Relaxed structures: Fm-3m Pd(111) on P63/mmc WS2(0001)

4 cells of Pd(111) on 3 of WS2(0001), with [1-10] along [1-100]; the film is strained by −0.5% and −0.5% in the plane and +0.6% along its normal. The learned potential PET-MAD placed the film on the substrate, for up to three pairs of terminations. DFT then relaxed up to 6 Å on each side of the interface, with the rest of the substrate held and the rest of the film rigid, and the same atoms of each slab alone.

The interface (Pd24S24W12), relaxed in r2SCAN+rVV10:
60
Lattice="0 5.4861 0 -4.7511 -2.7431 0 0 0 50.4" pbc="T T F"
S -4.75 0.913 7.594
S -1.582 0.913 7.594
S -3.166 3.656 7.594
W -3.168 1.827 9.156
W -0.001 1.827 9.156
W -1.584 4.57 9.156
S -3.167 -1.829 10.718
S -1.584 0.914 10.718
S 0 3.657 10.718
S -1.584 -0.914 13.771
S -3.167 1.829 13.771
S 0 1.829 13.771
W -3.167 -1.829 15.333
W -1.584 0.914 15.333
W 0 3.657 15.333
S -1.584 -0.914 16.895
S -3.167 1.829 16.895
S 0 1.829 16.895
S -3.167 -1.829 19.981
S -1.584 0.914 19.981
S 0 3.657 19.981
W -1.584 -0.914 21.543
W -3.167 1.829 21.543
W 0 1.829 21.543
S -3.167 -1.829 23.104
S -1.584 0.914 23.104
S 0 3.657 23.104
S -4.745 -0.922 26.166
S -3.167 1.83 26.165
S -1.588 4.563 26.165
W -4.75 0.91 27.724
W -1.583 0.908 27.722
W -3.166 3.652 27.734
S -3.165 1.795 29.308
S -0.023 1.837 29.304
S -1.558 4.58 29.308
Pd -3.145 0.935 31.57
Pd -0.729 2.24 31.57
Pd -3.14 3.636 31.639
Pd -0.802 4.987 31.57
Pd -4.734 -1.879 33.864
Pd -2.369 -0.47 33.867
Pd -4.728 0.885 33.865
Pd -2.331 2.265 33.867
Pd -3.932 -0.476 36.114
Pd -1.554 0.897 36.109
Pd -3.928 2.267 36.115
Pd -1.554 3.643 36.117
Pd -3.13 0.91 38.365
Pd -0.754 2.281 38.365
Pd -3.13 3.653 38.365
Pd -0.754 5.025 38.365
Pd -4.713 -1.835 40.605
Pd -2.337 -0.464 40.605
Pd -4.713 0.908 40.605
Pd -2.337 2.279 40.605
Pd -3.92 -0.461 42.871
Pd -1.544 0.91 42.871
Pd -3.92 2.282 42.871
Pd -1.544 3.653 42.871

The strained slab of Fm-3m Pd(111) alone (Pd24), relaxed in r2SCAN+rVV10:
24
Lattice="0 5.4861 0 -4.7511 -2.7431 0 0 0 25.6" pbc="T T F"
Pd -3.127 0.905 7.178
Pd -0.75 2.277 7.178
Pd -3.127 3.648 7.178
Pd -0.751 5.02 7.179
Pd -4.716 -1.843 9.444
Pd -2.341 -0.471 9.444
Pd -4.717 0.899 9.445
Pd -2.34 2.271 9.443
Pd -3.928 -0.474 11.68
Pd -1.553 0.898 11.679
Pd -3.929 2.268 11.68
Pd -1.554 3.641 11.679
Pd -3.138 0.898 13.916
Pd -0.763 2.269 13.916
Pd -3.138 3.641 13.916
Pd -0.763 5.012 13.916
Pd -4.721 -1.848 16.155
Pd -2.346 -0.476 16.155
Pd -4.721 0.896 16.155
Pd -2.346 2.267 16.155
Pd -3.928 -0.473 18.422
Pd -1.553 0.898 18.422
Pd -3.928 2.27 18.422
Pd -1.553 3.641 18.422
